Relaxed structures: bilayer Ti2PTe2

The layers stand free in vacuum.

One layer alone (1 P, 2 Te and 2 Ti atoms), relaxed in r2SCAN+rVV10:
5
Lattice="3.6336 0 0 -1.8168 3.1468 0 0 0 30.24" pbc="T T F"
Te 0 2.098 16.829
Ti 1.817 1.049 18.641
P 0 0 19.964
Ti 0 2.098 21.286
Te 1.817 1.049 23.099
